Relaxed surfaces of SnCd30S8Se24 (P-43m)

Miller indices refer to the conventional cell with roughly a = 12.0 Å. A slab's termination, or an adsorbate's site, needn't be the most stable one. Unless it was free, the lattice is the bulk crystal's, which may come from another functional.

A (110) slab (60 Cd, 16 S, 48 Se and 2 Sn atoms), relaxed in r2SCAN+rVV10 with the first 59 atoms held:
126
Lattice="12.0457 0 0 0 17.0352 0 0 0 29.4962" pbc="T T F"
Sn 0 0 11.641
Cd 6.023 0 11.641
S 10.634 1.996 11.641
Se 4.516 2.145 11.641
Cd 12.041 4.273 11.641
Cd 5.896 4.451 11.641
Se 10.494 6.37 11.641
S 4.65 6.576 11.641
Cd 0 8.518 11.641
S 4.65 10.459 11.641
Se 10.494 10.665 11.641
Cd 5.896 12.584 11.641
Cd 12.041 12.763 11.641
Se 4.516 14.89 11.641
S 10.634 15.039 11.641
S 1.412 0 13.637
Cd 3.147 6.394 13.584
S 7.396 8.518 13.583
Cd 3.147 10.641 13.584
Se 7.542 4.282 13.729
Se 7.542 12.753 13.729
Se 7.529 0 13.786
Cd 3.021 2.133 13.78
Cd 9.025 2.14 13.774
Se 1.517 4.266 13.762
Cd 8.899 6.574 13.764
Se 1.552 8.518 13.789
Cd 8.899 10.461 13.764
Se 1.517 12.769 13.762
Cd 3.021 14.902 13.78
Cd 9.025 14.896 13.774
Cd 6.15 8.518 15.708
Cd 0.005 0 15.913
Se 4.504 2.088 15.923
Se 10.529 2.121 15.907
Cd 0 4.259 15.9
Cd 6.023 4.259 15.9
Se 4.504 6.43 15.876
Se 10.529 6.397 15.892
Cd 0.005 8.518 15.886
Se 4.504 10.605 15.876
Se 10.529 10.639 15.892
Cd 0 12.776 15.9
Cd 6.023 12.776 15.9
Se 4.504 14.947 15.923
Se 10.529 14.914 15.907
Cd 6.15 0 16.091
Se 1.552 0 18.01
Cd 8.899 1.943 18.035
Se 1.517 4.251 18.037
Cd 3.021 6.385 18.019
Cd 9.025 6.378 18.025
Se 7.529 8.518 18.013
Cd 3.021 10.651 18.019
Cd 9.025 10.657 18.025
Se 1.517 12.784 18.037
Cd 8.899 15.092 18.035
Se 7.542 4.236 18.071
Se 7.542 12.8 18.071
Se 10.338 6.439 7.1
Se 10.338 10.596 7.1
Se 4.347 2.103 7.192
Se 10.523 2.164 7.157
Se 4.347 14.932 7.192
Se 10.523 14.871 7.157
Se 4.475 6.466 7.269
Se 4.475 10.569 7.269
Cd 11.651 4.401 7.848
Cd 11.672 8.518 7.84
Cd 11.651 12.634 7.848
Cd 5.645 0 7.89
Cd 11.654 0 7.859
Cd 5.614 4.27 7.898
Cd 5.614 12.766 7.898
Cd 5.804 8.518 8.198
Cd 9.119 2.174 9.357
Cd 8.995 6.575 9.375
Cd 8.995 10.46 9.375
Cd 9.119 14.861 9.357
Se 7.64 0 9.547
Cd 3.052 2.156 9.45
Se 1.55 4.297 9.534
Se 1.564 8.518 9.531
Se 1.55 12.738 9.534
Cd 3.052 14.879 9.45
Se 7.6 4.275 9.582
Cd 3.233 6.43 9.594
Cd 3.233 10.605 9.594
Se 7.6 12.76 9.582
S 1.441 0 9.677
S 7.551 8.518 9.884
S 1.427 8.518 18.104
S 7.386 0 18.234
Cd 3.165 2.117 18.199
Cd 3.165 14.918 18.199
Se 10.496 2.127 20.138
Se 4.592 6.364 20.141
S 10.686 6.47 20.079
Sn 12.015 8.518 20.071
S 10.686 10.565 20.079
Se 4.592 10.671 20.141
Se 10.496 14.908 20.138
S 4.607 1.974 20.209
S 4.607 15.062 20.209
Cd 0.046 0 20.25
Cd 6.002 4.024 20.288
Cd 0.078 4.162 20.256
Cd 6.124 8.518 20.284
Cd 0.078 12.873 20.256
Cd 6.002 13.011 20.288
Cd 2.71 2.09 21.748
Cd 2.578 6.241 21.703
Cd 8.693 6.327 21.735
Cd 8.693 10.708 21.735
Cd 2.578 10.795 21.703
Cd 2.71 14.946 21.748
Cd 8.654 1.88 22.019
S 1.339 8.518 22.03
Cd 8.654 15.155 22.019
Se 7.513 4.213 22.431
Se 7.513 12.822 22.431
Se 1.38 0 22.5
Se 7.586 8.518 22.465
Se 1.332 4.215 22.55
Se 1.332 12.82 22.55
S 7.889 0 23.234

A (100) slab (60 Cd, 16 S, 48 Se and 2 Sn atoms), relaxed in r2SCAN+rVV10 with the first 48 atoms held:
126
Lattice="12.0457 0 0 0 24.0914 0 0 0 26.4257" pbc="T T F"
Se 7.529 1.517 11.696
Se 4.504 4.504 11.661
Se 10.529 4.516 11.696
Se 1.517 7.529 11.696
Se 7.542 7.542 11.661
Se 4.516 10.529 11.696
Se 7.529 13.563 11.696
Se 4.504 16.55 11.661
Se 10.529 16.562 11.696
Se 1.517 19.575 11.696
Se 7.542 19.587 11.661
Se 4.516 22.575 11.696
S 1.412 1.412 11.801
S 10.634 10.634 11.801
S 1.412 13.457 11.801
S 10.634 22.68 11.801
Sn 0 0 13.213
Cd 6.023 0 13.213
Cd 3.021 3.021 13.208
Cd 9.025 3.021 13.218
Cd 0 6.023 13.213
Cd 6.023 6.023 13.213
Cd 3.021 9.025 13.218
Cd 9.025 9.025 13.208
Sn 0 12.046 13.213
Cd 6.023 12.046 13.213
Cd 3.021 15.067 13.208
Cd 9.025 15.067 13.218
Cd 0 18.069 13.213
Cd 6.023 18.069 13.213
Cd 3.021 21.07 13.218
Cd 9.025 21.07 13.208
S 10.634 1.412 14.624
S 1.412 10.634 14.624
S 10.634 13.457 14.624
S 1.412 22.68 14.624
Se 4.516 1.517 14.73
Se 1.517 4.516 14.73
Se 10.529 7.529 14.73
Se 7.529 10.529 14.73
Se 4.516 13.563 14.73
Se 1.517 16.562 14.73
Se 10.529 19.575 14.73
Se 7.529 22.575 14.73
Se 7.542 4.504 14.764
Se 4.504 7.542 14.764
Se 7.542 16.55 14.764
Se 4.504 19.587 14.764
Cd 1.734 2.528 7.212
Cd 9.207 3.088 8.513
Cd 3.022 9.107 8.503
Se 4.864 13.139 8.51
Cd 8.856 14.944 8.523
Cd 2.969 21.092 8.524
Cd 6.115 0.104 8.627
Se 10.875 1.293 8.621
Se 4.263 1.747 8.637
S 7.511 4.699 8.617
Se 1.121 4.878 8.608
S 4.673 7.446 8.649
Se 1.256 10.799 8.631
Se 10.675 13.301 8.587
Se 1.717 16.23 8.634
Cd 12.04 17.978 8.579
S 4.625 19.446 8.617
Se 10.352 19.761 8.614
Se 7.797 22.397 8.621
Se 1.256 22.837 8.595
Se 9.965 8.248 8.677
Se 8.217 9.934 8.674
S 7.302 16.686 8.662
Cd 3.037 5.975 9.98
Cd 3.088 12.183 10.042
Cd 5.811 14.973 9.964
Cd 6.089 3.174 10.072
Cd 9.067 6.138 10.075
Cd 6.074 9.031 10.075
Cd 3.077 18.021 10.078
Cd 8.897 18.028 10.072
Cd 6.042 20.996 10.074
Cd 2.929 0.042 10.21
Cd 9.154 -0.001 10.185
Cd 0.142 3.079 10.182
Cd 12.017 9.094 10.186
Cd 9.024 11.954 10.205
Cd 12.028 14.913 10.188
Cd 11.987 21.136 10.191
Cd 0.018 2.867 16.238
Cd 0.059 9.09 16.235
Cd 2.892 12.044 16.241
Cd 9.117 12.087 16.216
Cd 11.904 15.125 16.243
Cd 0.028 21.14 16.24
Cd 3.021 24 16.221
Cd 8.968 5.975 16.347
Cd 8.957 0.138 16.384
Cd 3.149 5.982 16.353
Cd 6.004 8.951 16.352
Cd 5.957 15.22 16.354
Cd 9.009 18.021 16.446
Cd 2.979 18.184 16.351
Cd 5.971 21.076 16.35
Cd 6.235 2.927 16.462
Se 2.081 20.294 17.749
Se 1.371 1.255 17.839
Se 10.329 4.184 17.792
S 4.744 4.64 17.763
Cd 0.005 5.932 17.847
S 7.421 7.401 17.809
Se 1.694 7.715 17.812
Se 4.249 10.351 17.805
Se 10.79 10.791 17.83
Cd 5.93 12.15 17.798
Se 1.171 13.339 17.805
Se 7.783 13.792 17.789
S 4.535 16.745 17.809
Se 10.925 16.924 17.818
S 7.373 19.492 17.777
Se 3.829 21.98 17.751
Se 10.79 22.844 17.794
Se 7.181 1.093 17.916
Cd 3.19 2.899 17.903
Cd 9.077 9.046 17.902
Cd 2.839 15.134 17.913
Cd 9.024 21.152 17.923
Cd 10.311 14.574 19.214

A (110) slab (60 Cd, 16 S, 48 Se and 2 Sn atoms), relaxed in r2SCAN+rVV10 with the first 62 atoms held:
126
Lattice="12.0457 0 0 0 17.0352 0 0 0 29.4733" pbc="T T F"
Cd 0 4.259 11.449
Cd 6.023 4.259 11.449
Se 4.504 6.43 11.426
Se 10.529 6.397 11.441
Cd 0.005 8.518 11.435
Se 4.504 10.605 11.426
Se 10.529 10.639 11.441
Cd 0 12.776 11.449
Cd 6.023 12.776 11.449
Cd 0.005 0 11.463
Se 4.504 2.088 11.472
Se 10.529 2.121 11.456
Se 4.504 14.947 11.472
Se 10.529 14.914 11.456
Cd 6.15 0 11.641
Se 1.552 0 13.56
Cd 8.899 1.943 13.584
Se 7.542 4.236 13.62
Se 1.517 4.251 13.587
Cd 3.021 6.385 13.568
Cd 9.025 6.378 13.575
Se 7.529 8.518 13.562
Cd 3.021 10.651 13.568
Cd 9.025 10.657 13.575
Se 1.517 12.784 13.587
Se 7.542 12.8 13.62
Cd 8.899 15.092 13.584
S 1.412 8.518 13.711
S 7.396 0 13.766
Cd 3.147 2.123 13.764
Cd 3.147 14.912 13.764
Cd 0 0 15.708
S 4.65 1.942 15.708
Se 10.494 2.148 15.708
Cd 5.896 4.067 15.708
Cd 12.041 4.245 15.708
Se 4.516 6.372 15.708
S 10.634 6.521 15.708
Sn 0 8.518 15.708
Cd 6.023 8.518 15.708
S 10.634 10.514 15.708
Se 4.516 10.663 15.708
Cd 12.041 12.79 15.708
Cd 5.896 12.968 15.708
Se 10.494 14.887 15.708
S 4.65 15.093 15.708
S 7.396 0 17.649
Cd 3.147 2.123 17.651
S 1.412 8.518 17.704
Cd 3.147 14.912 17.651
Cd 8.899 1.943 17.831
Se 7.542 4.236 17.795
Se 1.517 4.251 17.829
Cd 3.021 6.385 17.847
Cd 9.025 6.378 17.841
Cd 3.021 10.651 17.847
Cd 9.025 10.657 17.841
Se 1.517 12.784 17.829
Se 7.542 12.8 17.795
Cd 8.899 15.092 17.831
Se 1.552 0 17.855
Se 7.529 8.518 17.853
Se 4.297 2.118 6.969
Se 10.396 6.347 6.978
Se 10.396 10.688 6.978
Se 4.297 14.918 6.969
Sn 0.243 0 7.084
S 10.667 1.95 7.217
S 4.763 6.52 7.232
S 4.763 10.515 7.232
S 10.667 15.085 7.217
Cd 5.565 0 7.674
Cd 11.627 4.218 7.688
Cd 5.526 4.276 7.655
Cd 11.613 8.518 7.67
Cd 5.526 12.759 7.655
Cd 11.627 12.817 7.688
Cd 3.181 6.419 9.087
Cd 3.181 10.616 9.087
Cd 9.128 2.067 9.22
Cd 8.934 6.523 9.181
S 7.436 8.518 9.162
Cd 8.934 10.512 9.181
Cd 9.128 14.969 9.22
Se 7.523 0 9.349
Cd 3.026 2.053 9.276
Se 7.584 4.221 9.297
Se 1.582 4.28 9.334
Se 1.566 8.518 9.347
Se 1.582 12.756 9.334
Se 7.584 12.814 9.297
Cd 3.026 14.982 9.276
S 1.463 0 9.358
Cd 6.145 8.518 11.262
Cd 6.242 0 19.859
Se 4.59 2.122 19.889
Se 10.528 2.094 19.941
Se 10.633 6.34 19.909
Se 10.633 10.695 19.909
Se 4.59 14.914 19.889
Se 10.528 14.941 19.941
Se 4.536 6.417 19.978
Cd 0.029 8.518 20.048
Se 4.536 10.618 19.978
Cd 0.098 0 20.09
Cd 0.105 4.15 20.093
Cd 6.117 4.253 20.056
Cd 6.117 12.782 20.056
Cd 0.105 12.885 20.093
Cd 6.122 8.518 20.159
Cd 2.663 2.051 21.585
Cd 8.669 6.401 21.615
Cd 8.669 10.634 21.615
Cd 2.663 14.984 21.585
Cd 8.602 2.12 21.668
Cd 2.581 6.314 21.677
Cd 2.581 10.721 21.677
Cd 8.602 14.915 21.668
S 1.452 0 22.211
S 7.549 8.518 22.206
Se 7.299 0 22.296
Se 1.373 8.518 22.272
Se 1.389 4.166 22.378
Se 7.4 4.305 22.353
Se 7.4 12.73 22.353
Se 1.389 12.869 22.378

A (210) slab (60 Cd, 16 S, 48 Se and 2 Sn atoms), relaxed in r2SCAN+rVV10 with the first 43 atoms held:
126
Lattice="12.0457 0 0 0 26.935 0 0 0 25.1624" pbc="T T F"
Se 7.542 1.985 10.598
S 4.65 22.399 10.625
Cd 3.021 4.04 11.228
Cd 9.025 4.032 11.232
Cd 0 10.774 11.239
Cd 6.023 10.774 11.239
Cd 3.021 17.508 11.25
Cd 9.025 17.516 11.245
Cd 0 24.242 11.239
Se 7.529 6.065 11.897
Se 4.504 12.826 11.947
Se 10.529 12.8 11.922
Se 1.517 19.538 11.907
Se 7.542 19.563 11.88
S 4.65 26.084 11.853
Se 10.494 26.279 11.918
S 1.412 6.018 12.038
Cd 3.147 21.613 12.411
Cd 5.896 1.165 12.525
Cd 12.041 1.334 12.581
Cd 3.021 8.087 12.577
Cd 9.025 8.091 12.585
Cd 0.005 14.81 12.599
Cd 8.899 21.726 12.639
Cd 6.15 14.754 12.768
S 7.396 23.627 13.081
Se 4.516 3.352 13.254
S 10.634 3.493 13.301
Se 1.517 10.105 13.269
Se 7.542 10.109 13.306
Se 4.504 16.788 13.268
Se 10.529 16.824 13.263
Se 1.552 23.562 13.276
Cd 3.147 25.641 13.754
Sn 0 5.387 13.932
Cd 6.023 5.387 13.932
Cd 0 18.855 13.932
Cd 6.023 18.855 13.932
Cd 8.899 25.414 13.868
Cd 8.899 12.295 13.997
Cd 3.147 12.068 14.111
Se 7.542 0.665 14.559
S 10.634 7.281 14.564
Se 10.269 0.584 7.489
Se 1.506 19.99 7.625
Se 7.626 20.668 7.648
Se 3.726 15.005 7.715
Se 1.831 7.165 7.814
S 7.29 7.48 7.841
Cd 2.481 17.435 7.913
S 10.822 14.257 8.002
Se 4.736 26.884 8.071
Cd 11.957 25.853 8.178
Cd 9.039 6.047 8.378
Sn 11.988 16.192 8.651
S 7.856 24.814 8.744
Cd 11.64 2.244 8.794
Cd 2.49 9.36 8.875
Cd 8.741 22.529 8.9
Cd 5.385 2.223 9.02
Se 4.285 4.555 8.999
Cd 8.414 9.409 9.012
Se 1.3 11.583 9.092
Se 7.308 11.66 9.065
Cd 5.645 15.921 9.102
Cd 3.212 21.132 9.062
S 10.399 18.018 9.199
Se 1.663 24.467 9.186
Se 4.594 18.386 9.328
Se 10.82 4.659 9.364
Cd 9.195 13.405 9.692
Cd 5.816 6.517 9.783
Cd 0.323 6.895 9.787
Cd 2.887 13.527 9.834
Cd 11.946 19.914 9.762
Cd 6.287 20.481 9.785
Cd 5.653 24.856 9.821
Cd 8.896 26.774 9.823
Cd 2.961 26.704 9.952
Se 1.494 1.932 10.494
Se 4.512 8.7 10.531
Se 10.51 8.679 10.484
Se 7.592 15.387 10.632
Se 10.637 22.085 10.619
S 1.432 15.568 10.706
Se 1.591 0.755 14.554
Se 4.596 20.986 14.593
Se 10.532 20.975 14.637
Se 4.576 7.527 14.663
Se 1.476 14.081 14.697
S 7.382 14.115 14.842
Cd 5.969 23.279 15.118
Cd 9.074 15.868 15.238
Cd 11.939 9.505 15.297
Cd 3.047 2.831 15.418
Cd 3.18 16.001 15.419
Cd 0.283 22.918 15.503
Cd 8.944 2.744 15.561
Cd 6.232 9.639 15.57
S 1.268 4.72 15.847
Se 1.78 18.35 15.828
Se 10.769 25.118 15.788
Se 7.666 18.109 15.939
Se 7.244 4.647 16.111
Cd 2.558 6.844 16.091
Se 10.205 11.237 16.109
S 4.664 11.595 16.073
Se 4.303 25.022 16.058
Cd 5.451 0.382 16.189
Cd 8.528 6.83 16.206
Cd 11.525 13.395 16.221
Cd 8.562 20.564 16.226
Cd 11.713 0.677 16.295
Cd 2.714 20.951 16.331
Cd 3.029 10.134 16.885
Cd 0.125 16.915 16.939
Cd 5.89 16.729 17.03
Cd 9.028 23.864 16.989
Se 4.66 2.484 17.357
Se 7.934 8.957 17.365
Se 1.224 8.576 17.481
Se 10.378 15.349 17.545
Se 7.185 22.319 17.481
Se 10.477 2.367 17.567
S 1.161 22.144 17.625
S 4.035 15.531 17.676

A (210) slab (60 Cd, 16 S, 48 Se and 2 Sn atoms), relaxed in r2SCAN+rVV10 with the first 43 atoms held:
126
Lattice="12.0457 0 0 0 26.935 0 0 0 25.1624" pbc="T T F"
Se 7.542 1.985 10.598
S 4.65 22.399 10.625
Cd 3.021 4.04 11.228
Cd 9.025 4.032 11.232
Cd 0 10.774 11.239
Cd 6.023 10.774 11.239
Cd 3.021 17.508 11.25
Cd 9.025 17.516 11.245
Cd 0 24.242 11.239
Se 7.529 6.065 11.897
Se 4.504 12.826 11.947
Se 10.529 12.8 11.922
Se 1.517 19.538 11.907
Se 7.542 19.563 11.88
S 4.65 26.084 11.853
Se 10.494 26.279 11.918
S 1.412 6.018 12.038
Cd 3.147 21.613 12.411
Cd 5.896 1.165 12.525
Cd 12.041 1.334 12.581
Cd 3.021 8.087 12.577
Cd 9.025 8.091 12.585
Cd 0.005 14.81 12.599
Cd 8.899 21.726 12.639
Cd 6.15 14.754 12.768
S 7.396 23.627 13.081
Se 4.516 3.352 13.254
S 10.634 3.493 13.301
Se 1.517 10.105 13.269
Se 7.542 10.109 13.306
Se 4.504 16.788 13.268
Se 10.529 16.824 13.263
Se 1.552 23.562 13.276
Cd 3.147 25.641 13.754
Sn 0 5.387 13.932
Cd 6.023 5.387 13.932
Cd 0 18.855 13.932
Cd 6.023 18.855 13.932
Cd 8.899 25.414 13.868
Cd 8.899 12.295 13.997
Cd 3.147 12.068 14.111
Se 7.542 0.665 14.559
S 10.634 7.281 14.564
Se 10.271 0.588 7.487
Se 1.517 19.998 7.617
Se 7.532 20.751 7.603
Se 3.741 14.994 7.711
Se 1.83 7.167 7.82
S 7.291 7.478 7.84
Cd 2.482 17.427 7.903
S 10.827 14.255 7.996
Se 4.734 26.882 8.072
Cd 11.958 25.855 8.175
Cd 9.044 6.051 8.385
Sn 12.004 16.191 8.636
Cd 11.645 2.245 8.791
S 7.861 24.817 8.753
Cd 2.497 9.363 8.882
Cd 8.739 22.524 8.901
Cd 5.385 2.22 9.019
Se 4.286 4.555 9
Cd 8.407 9.413 9.008
Cd 3.224 21.141 9.048
Se 1.301 11.583 9.092
Se 7.309 11.665 9.069
Cd 5.649 15.917 9.103
S 10.415 18.007 9.215
Se 1.662 24.468 9.186
Se 4.593 18.379 9.327
Se 10.824 4.658 9.368
Cd 9.203 13.412 9.687
Cd 5.822 6.514 9.783
Cd 0.32 6.897 9.794
Cd 2.891 13.531 9.829
Cd 11.96 19.911 9.752
Cd 6.285 20.471 9.785
Cd 5.654 24.851 9.821
Cd 8.899 26.778 9.822
Cd 2.961 26.703 9.954
Se 1.494 1.933 10.495
Se 4.515 8.697 10.533
Se 10.506 8.681 10.48
Se 7.595 15.385 10.636
Se 10.636 22.079 10.614
S 1.436 15.565 10.707
Se 1.594 0.757 14.551
Se 4.596 20.986 14.594
Se 10.53 20.974 14.638
Se 4.576 7.526 14.664
Se 1.478 14.083 14.699
S 7.38 14.113 14.844
Cd 5.968 23.278 15.118
Cd 9.076 15.865 15.235
Cd 11.938 9.502 15.296
Cd 3.053 2.831 15.422
Cd 3.185 16 15.421
Cd 8.961 2.741 15.542
Cd 0.279 22.914 15.499
Cd 6.231 9.642 15.57
S 1.27 4.719 15.845
Se 1.78 18.349 15.829
Se 10.768 25.116 15.79
Se 7.669 18.109 15.936
Se 7.263 4.643 16.096
Cd 2.558 6.845 16.092
Se 10.207 11.238 16.109
S 4.661 11.596 16.075
Se 4.303 25.021 16.057
Cd 5.452 0.382 16.193
Cd 8.515 6.836 16.218
Cd 11.527 13.395 16.219
Cd 8.559 20.564 16.229
Cd 11.725 0.671 16.293
Cd 2.713 20.945 16.33
Cd 3.027 10.135 16.887
Cd 0.122 16.914 16.939
Cd 5.893 16.73 17.029
Cd 9.025 23.864 16.989
Se 4.631 2.46 17.382
Se 7.927 8.968 17.373
Se 1.223 8.575 17.482
Se 10.377 15.347 17.545
Se 7.182 22.32 17.483
Se 10.473 2.351 17.566
S 1.159 22.142 17.622
S 4.038 15.534 17.678

A (111) slab (60 Cd, 16 S, 48 Se and 2 Sn atoms), relaxed in r2SCAN+rVV10 with the first 63 atoms held:
126
Lattice="17.0352 0 0 8.5176 14.7529 0 0 0 25.9249" pbc="T T F"
S 8.518 4.918 10.734
Se 2.121 1.225 10.885
Se 6.397 1.216 10.897
Se 10.639 1.216 10.897
Se 14.914 1.225 10.885
Se 4.251 4.932 10.897
Se 12.784 4.932 10.897
Se 17.035 4.944 10.939
Se 6.372 8.605 10.897
Se 10.663 8.605 10.897
Se 8.518 12.304 10.885
Se 12.8 12.281 10.939
Se 21.271 12.281 10.939
S 15.093 8.714 10.974
S 18.977 8.714 10.974
S 17.035 12.078 10.974
Cd 14.912 6.365 11.693
Cd 19.159 6.365 11.693
Cd 12.968 9.731 11.693
Cd 21.102 9.731 11.693
Cd 15.092 13.409 11.693
Cd 18.979 13.409 11.693
Cd 4.259 2.459 11.766
Cd 8.518 2.455 11.78
Cd 12.776 2.459 11.766
Cd 17.035 2.471 11.758
Cd 6.385 6.149 11.78
Cd 10.651 6.149 11.78
Cd 8.518 9.835 11.766
Cd 10.657 13.518 11.758
Cd 23.413 13.518 11.758
S 17.035 9.835 14.145
Se 14.947 6.15 14.348
Se 19.123 6.15 14.348
Se 12.8 9.87 14.348
Se 21.271 9.87 14.348
Se 14.887 13.486 14.348
Se 19.183 13.486 14.348
S 17.035 2.305 14.429
Se 4.266 2.463 14.388
Se 8.518 2.507 14.386
Se 12.769 2.463 14.388
Se 6.43 6.123 14.386
Se 10.605 6.123 14.386
Se 8.518 9.827 14.388
S 10.514 13.6 14.429
S 23.557 13.6 14.429
Sn 0 0 15.244
Cd 8.518 0 15.244
Cd 14.902 3.702 15.241
Cd 19.168 3.702 15.241
Cd 4.259 7.376 15.244
Cd 12.776 7.376 15.244
Cd 17.035 7.591 15.16
Cd 15.092 10.957 15.16
Cd 18.979 10.957 15.16
Cd 10.657 11.055 15.241
Cd 23.413 11.055 15.241
Cd 12.79 14.749 15.241
Cd 21.28 14.749 15.241
Cd 6.394 3.692 15.474
Cd 10.641 3.692 15.474
Cd 8.518 7.37 15.474
Se 4.29 0.047 7.313
Se 12.746 0.047 7.313
Se 2.186 3.691 7.313
Se 14.849 3.691 7.313
Se 12.836 7.411 7.309
Se 21.234 7.411 7.309
Se 6.414 11.014 7.313
Se 10.621 11.014 7.313
Se 17.035 14.684 7.309
S 0 0 7.441
S 6.526 3.768 7.546
S 10.509 3.768 7.546
S 8.518 7.217 7.546
Se 17.035 7.391 7.456
Se 14.919 11.057 7.456
Se 19.152 11.057 7.456
Cd 2.071 1.195 8.125
Cd 14.965 1.195 8.125
Cd 8.518 12.362 8.125
Cd 6.446 1.242 8.182
Cd 10.589 1.242 8.182
Sn 8.518 4.918 8.243
Cd 17.035 4.854 8.185
Cd 4.299 4.962 8.182
Cd 12.737 4.962 8.182
Cd 6.37 8.549 8.182
Cd 10.665 8.549 8.182
Cd 12.721 12.326 8.185
Cd 21.349 12.326 8.185
Cd 14.897 8.601 8.445
Cd 19.173 8.601 8.445
Cd 17.035 12.304 8.445
S 0 0 17.575
Se 3.964 0.151 17.975
Se 8.518 0.206 18.011
Se 13.071 0.151 17.975
Se 2.113 3.357 17.975
Se 14.922 3.357 17.975
S 6.591 3.805 18.019
S 10.444 3.805 18.019
Cd 17.035 4.771 18.024
S 8.518 7.142 18.019
Se 4.437 7.274 18.011
Se 12.598 7.274 18.011
Se 17.035 7.343 17.97
Cd 14.776 8.531 18.014
Cd 19.294 8.531 18.014
Se 14.877 11.081 17.97
Se 19.194 11.081 17.97
Se 6.667 11.244 17.975
Se 10.369 11.244 17.975
Cd 12.649 12.368 18.024
Cd 17.035 12.443 18.014
Cd 21.421 12.368 18.024
Cd 6.17 1.41 18.06
Cd 10.865 1.41 18.06
Cd 4.306 4.639 18.06
Cd 12.729 4.639 18.06
Cd 6.653 8.705 18.06
Cd 10.382 8.705 18.06
Cd 1.573 0.908 19.597
Cd 15.462 0.908 19.597
Cd 8.518 12.937 19.597
